Relaxed point defects in TiV2C2 (Immm)

Each is one defect in a periodic cell, named by the atoms that it adds and removes. Nearby atoms may have rearranged, and its site needn't be the most stable one. Unless it was free, the lattice is the bulk crystal's, which may come from another functional.

F in place of one C atom (C31FTi16V32), relaxed in PBEsol:
80
Lattice="-5.9529 7.9831 0 -5.9529 -7.9831 0 5.9529 0 9.1146" pbc="T T T"
Ti -5.943 0.002 0
Ti -2.98 0.002 0.001
F -10.415 0.002 1.418
C -7.438 -3.99 1.507
C -4.462 -3.983 1.514
C -7.447 0.002 1.499
C -4.462 0.002 1.514
C -1.476 0.002 1.499
C -7.438 3.993 1.507
C -4.462 3.986 1.514
V -4.462 -5.904 1.733
V -7.443 -1.992 1.716
V -4.462 -1.999 1.721
V -1.48 -1.992 1.716
V -7.444 1.996 1.716
V -4.462 2.003 1.721
V -1.48 1.996 1.716
V -4.462 5.908 1.733
V -5.956 -3.985 2.847
V -2.967 -3.985 2.847
V -5.963 0.002 2.834
V -2.961 0.002 2.834
V -5.956 3.989 2.847
V -2.967 3.989 2.847
V -8.837 0.002 2.963
V -0.087 0.002 2.963
C -2.973 -5.985 3.054
C -5.951 -1.992 3.053
C -2.973 -1.992 3.053
C 0.003 -1.995 3.054
C -5.951 1.995 3.053
C -2.973 1.995 3.053
C 0.003 1.999 3.054
C -2.973 5.988 3.054
Ti -4.462 -5.975 4.56
Ti -7.441 -1.988 4.556
Ti -4.462 -1.99 4.562
Ti -1.482 -1.989 4.556
Ti -7.441 1.992 4.556
Ti -4.462 1.993 4.562
Ti -1.482 1.992 4.556
Ti -4.462 5.978 4.56
C -2.974 -5.983 6.066
C -5.949 -1.993 6.065
C -2.974 -1.993 6.065
C 0.004 -1.997 6.066
C -5.949 1.996 6.065
C -2.974 1.996 6.065
C 0.004 2 6.066
C -2.974 5.986 6.066
V -2.973 -3.987 6.272
V 0.003 -3.993 6.272
V -5.934 0.002 6.269
V -2.989 0.002 6.269
V 0.001 0.002 6.27
V 2.981 0.002 6.27
V -2.973 3.99 6.272
V 0.003 3.996 6.272
V -1.486 -5.984 7.398
V -4.462 -1.996 7.41
V -1.484 -1.995 7.398
V 1.491 -1.995 7.399
V -4.462 1.999 7.41
V -1.484 1.999 7.398
V 1.491 1.999 7.399
V -1.486 5.988 7.398
C -1.485 -3.99 7.604
C 1.491 -3.99 7.607
C -4.462 0.002 7.639
C -1.465 0.002 7.591
C 1.491 0.002 7.602
C 4.448 0.002 7.591
C -1.485 3.993 7.604
C 1.491 3.994 7.607
Ti -2.895 0.001 9.049
Ti 5.878 0.001 9.05
Ti -2.967 -3.999 9.11
Ti -0.003 -3.98 9.11
Ti -2.967 4.003 9.11
Ti -0.003 3.984 9.11
